Relaxed structures: Fm-3m SrS(100) on Pca21 ZrO2(110)

6 cells of SrS(100) on 3 of ZrO2(110), with [011] along [1-11]; the film is strained by +4.6% and −2.1% in the plane and −0.3% along its normal. The learned potential PET-MAD placed the film on the substrate, for up to three pairs of terminations. DFT then relaxed up to 6 Å on each side of the interface, with the rest of the substrate held and the rest of the film rigid, and the same atoms of each slab alone.

The strained slab of Fm-3m SrS(100) alone (36 S and 36 Sr atoms), relaxed in r2SCAN+rVV10:
72
Lattice="5.0854 7.3101 0 -10.1708 7.3101 0 0 0 28" pbc="T T F"
S -1.234 3.545 6.513
S -4.625 5.98 6.515
S 1.305 7.2 6.513
S -8.013 8.418 6.514
S -2.083 9.635 6.514
S -5.472 12.073 6.514
Sr 1.733 4.154 6.565
Sr -1.658 6.59 6.566
Sr 4.274 7.81 6.566
Sr -5.051 9.028 6.565
Sr 0.884 10.246 6.564
Sr -2.505 12.681 6.566
Sr -1.234 3.546 9.49
S 1.731 4.155 9.508
Sr -4.626 5.982 9.49
S -1.659 6.592 9.507
Sr 1.308 7.202 9.49
S 4.274 7.811 9.508
Sr -8.015 8.419 9.491
S -5.05 9.028 9.508
Sr -2.084 9.636 9.489
S 0.885 10.247 9.507
Sr -5.472 12.075 9.49
S -2.508 12.683 9.508
S -1.234 3.546 12.501
Sr 1.732 4.155 12.501
S -4.625 5.982 12.501
Sr -1.658 6.591 12.501
S 1.308 7.2 12.501
Sr 4.275 7.81 12.501
S -8.015 8.419 12.501
Sr -5.049 9.028 12.501
S -2.082 9.637 12.501
Sr 0.884 10.246 12.501
S -5.472 12.074 12.501
Sr -2.506 12.683 12.501
Sr -1.234 3.546 15.506
S 1.732 4.155 15.506
Sr -4.625 5.982 15.506
S -1.658 6.591 15.506
Sr 1.308 7.2 15.506
S 4.275 7.81 15.506
Sr -8.015 8.419 15.506
S -5.049 9.028 15.506
Sr -2.082 9.637 15.506
S 0.884 10.246 15.506
Sr -5.472 12.074 15.506
S -2.506 12.683 15.506
S -1.233 3.547 18.498
Sr 1.736 4.159 18.513
S -4.623 5.984 18.498
Sr -1.654 6.596 18.513
S 1.31 7.202 18.498
Sr 4.278 7.814 18.513
S -8.014 8.421 18.498
Sr -5.045 9.032 18.513
S -2.081 9.639 18.498
Sr 0.888 10.251 18.513
S -5.471 12.076 18.498
Sr -2.502 12.687 18.513
Sr -1.235 3.546 21.437
Sr -4.625 5.982 21.437
Sr 1.308 7.201 21.437
Sr -8.016 8.419 21.437
Sr -2.083 9.638 21.437
Sr -5.473 12.074 21.437
S 1.731 4.154 21.487
S -1.659 6.591 21.487
S 4.274 7.809 21.487
S -5.05 9.028 21.487
S 0.884 10.246 21.487
S -2.507 12.683 21.487

The interface (120 O, 36 S, 36 Sr and 60 Zr atoms), relaxed in r2SCAN+rVV10:
252
Lattice="5.0854 7.3101 0 -10.1708 7.3101 0 0 0 50.4" pbc="T T F"
O -7.349 5.507 7.695
O -2.263 5.507 7.695
O 2.822 5.507 7.695
Zr -2.732 3.627 8.462
Zr 2.353 3.627 8.462
Zr -2.732 10.938 8.462
O -1.233 1.583 8.565
Zr -7.548 7.285 8.626
Zr -2.463 7.285 8.626
Zr 2.623 7.285 8.626
O -6.318 8.893 8.565
O -1.233 8.893 8.565
O -8.799 8.977 8.583
O -3.714 8.977 8.583
O 1.371 8.977 8.583
O -4.513 4.38 8.725
O 0.573 4.38 8.725
O -4.513 11.69 8.725
O -8.927 6.842 10.082
O -3.842 6.842 10.082
O 1.244 6.842 10.082
Zr 0.017 1.344 10.2
O -1.921 4.057 10.165
Zr -5.069 8.654 10.2
Zr 0.017 8.654 10.2
O -7.006 11.367 10.165
O -1.921 11.367 10.165
O -6.351 6.774 10.258
O -1.265 6.774 10.258
O 3.82 6.774 10.258
Zr -5.078 5.056 10.521
Zr 0.008 5.056 10.521
Zr -5.078 12.366 10.521
O 0.665 3.089 11.044
O -4.421 10.399 11.044
O 0.665 10.399 11.044
O -1.873 1.618 11.409
O -6.958 8.928 11.409
O -1.873 8.928 11.409
Zr -7.651 6.98 11.997
Zr -2.566 6.98 11.997
Zr 2.52 6.98 11.997
Zr -2.551 3.383 12.126
Zr -7.636 10.694 12.126
Zr -2.551 10.694 12.126
O -3.811 5.254 12.234
O 1.275 5.254 12.234
O -3.811 12.564 12.234
O -6.359 5.104 12.35
O -1.274 5.104 12.35
O -9.469 8.011 12.304
O -4.384 8.011 12.304
O 0.701 8.011 12.304
O -6.359 12.414 12.35
O -3.814 3.077 13.766
O 1.272 3.077 13.766
O -6.919 7.495 13.799
O -1.833 7.495 13.799
O 3.252 7.494 13.799
O -3.814 10.387 13.766
O -1.271 2.944 13.894
O -6.357 10.254 13.894
O -1.271 10.254 13.894
Zr -5.077 4.796 14.02
Zr 0.008 4.796 14.02
Zr -5.077 12.106 14.02
Zr 0.008 1.261 14.145
Zr -5.077 8.571 14.145
Zr 0.008 8.571 14.145
O -4.376 6.601 14.657
O 0.709 6.601 14.657
O -4.376 13.911 14.657
O -6.919 5.098 15.109
O -1.834 5.098 15.109
O 3.252 5.098 15.109
Zr -2.534 3.129 15.621
Zr -7.62 10.439 15.621
Zr -2.535 10.439 15.621
Zr -7.62 6.904 15.746
Zr -2.534 6.904 15.746
Zr 2.551 6.904 15.746
O -8.899 8.756 15.873
O -3.814 8.756 15.873
O 1.272 8.756 15.873
O -1.271 1.312 16.001
O -4.376 4.205 15.968
O 0.709 4.205 15.968
O -6.357 8.623 16.001
O -1.271 8.623 16.001
O -4.376 11.515 15.968
O -8.899 6.585 17.418
O -3.814 6.585 17.418
O 1.272 6.585 17.418
O -1.833 3.693 17.451
O -6.357 6.452 17.546
O -1.271 6.452 17.546
O 3.814 6.452 17.546
O -6.919 11.003 17.451
O -1.833 11.003 17.451
Zr 0.008 0.994 17.672
Zr -5.077 8.304 17.672
Zr 0.008 8.304 17.672
Zr -5.077 4.769 17.797
Zr 0.008 4.769 17.797
Zr -5.077 12.079 17.797
O 0.709 2.799 18.309
O -4.376 10.109 18.309
O 0.709 10.109 18.309
O -6.919 8.607 18.761
O -1.833 8.607 18.761
O 3.252 8.607 18.761
Zr -7.62 6.637 19.274
Zr -2.534 6.637 19.274
Zr 2.551 6.637 19.274
Zr -2.534 3.102 19.399
Zr -7.62 10.412 19.399
Zr -2.534 10.412 19.399
O -3.814 4.954 19.525
O 1.271 4.954 19.525
O -3.814 12.264 19.525
O -9.462 7.713 19.62
O -4.376 7.713 19.62
O 0.709 7.713 19.62
O -6.357 4.821 19.653
O -1.271 4.821 19.653
O -6.357 12.131 19.653
O 1.258 2.781 21.047
O -3.803 10.061 21.03
O -3.818 2.785 21.078
O -6.919 7.194 21.126
O -1.825 7.192 21.09
O 3.265 7.155 21.132
O -1.283 2.622 21.225
O -6.371 9.996 21.184
O -1.278 10.008 21.2
Zr -5.046 4.482 21.344
Zr -0.03 4.506 21.294
Zr -5.047 11.824 21.265
Zr -0.017 0.931 21.447
Zr -5.114 8.258 21.428
Zr -0.012 8.272 21.407
O -4.306 13.602 21.896
O -4.411 6.302 21.96
O 0.709 6.294 21.979
O -1.925 4.792 22.322
O -1.662 12.144 22.69
O -6.696 12.165 22.651
Zr -7.689 10.105 22.908
Zr -2.573 10.14 22.907
Zr -2.525 2.897 23.046
Zr -2.58 6.529 23.135
O 1.292 8.442 23.143
O -4.386 11.139 23.119
O 0.62 3.863 23.187
Zr -7.612 6.647 23.177
Zr 2.555 6.625 23.169
O -8.91 8.426 23.208
O -3.8 8.419 23.18
O -4.431 3.823 23.349
O -6.337 8.406 23.342
O -1.319 8.354 23.258
O -1.273 1.019 23.421
O -3.939 13.452 24.558
O -3.888 6.202 24.745
O -1.261 6.204 24.742
O 1.272 6.202 24.724
Zr 0.015 7.841 24.684
O -7.296 10.81 24.683
Zr -5.521 11.728 24.652
O -1.884 3.639 24.779
O -2.195 10.747 24.788
Zr -5.628 4.42 24.922
Zr -4.91 8.003 24.885
Zr 0.075 0.522 24.979
Zr 0.008 4.395 24.998
O 3.747 6.313 25.078
O -6.395 6.502 25.058
O -4.834 9.978 25.474
O 0.367 2.431 25.636
O 0.05 9.542 25.622
Sr -2.828 5.036 26.947
S -3.553 7.906 27.474
S -5.809 4.526 27.612
S 0 5.485 27.58
Sr 2.89 6.173 27.587
S -9.438 6.862 27.58
Sr -3.787 10.836 27.563
S -2.482 1.832 27.818
Sr -6.555 7.408 27.815
Sr -0.285 8.907 27.907
S -6.782 10.51 27.904
Sr 0.446 2.514 28.006
S -3.752 11.038 30.639
Sr -2.538 1.943 30.733
Sr -5.889 4.402 30.732
S -2.963 4.983 30.695
Sr -0.037 5.561 30.723
S 2.923 6.189 30.715
S -6.415 7.381 30.72
Sr -3.429 7.948 30.661
Sr -4.314 14.057 30.72
S -0.473 8.629 30.761
Sr -6.752 10.496 30.763
S 0.431 2.515 30.859
S -2.556 1.916 33.724
Sr 0.41 2.525 33.724
S -5.947 4.353 33.724
Sr -2.98 4.962 33.724
S -0.014 5.571 33.724
Sr 2.953 6.18 33.724
S -9.337 6.789 33.724
Sr -6.37 7.398 33.724
S -3.404 8.008 33.724
Sr -0.438 8.617 33.724
S -6.794 10.444 33.724
Sr -3.828 11.053 33.724
Sr -2.556 1.916 36.729
S 0.41 2.525 36.729
Sr -5.947 4.353 36.729
S -2.98 4.962 36.729
Sr -0.014 5.571 36.729
S 2.953 6.18 36.729
Sr -9.337 6.789 36.729
S -6.37 7.398 36.729
Sr -3.404 8.008 36.729
S -0.438 8.617 36.729
Sr -6.794 10.444 36.729
S -3.828 11.053 36.729
S -2.555 1.918 39.721
Sr 0.414 2.529 39.736
S -5.945 4.354 39.721
Sr -2.976 4.966 39.736
S -0.012 5.573 39.721
Sr 2.957 6.184 39.736
S -9.336 6.791 39.721
Sr -6.367 7.403 39.736
S -3.403 8.009 39.721
Sr -0.434 8.621 39.736
S -6.793 10.446 39.721
Sr -3.824 11.058 39.736
Sr -2.557 1.916 42.66
S 0.409 2.525 42.71
Sr -5.947 4.353 42.66
S -2.981 4.961 42.71
Sr -0.014 5.571 42.66
S 2.952 6.18 42.71
Sr -9.338 6.79 42.66
S -6.371 7.398 42.71
Sr -3.405 8.008 42.66
S -0.438 8.616 42.71
Sr -6.795 10.445 42.66
S -3.829 11.053 42.71
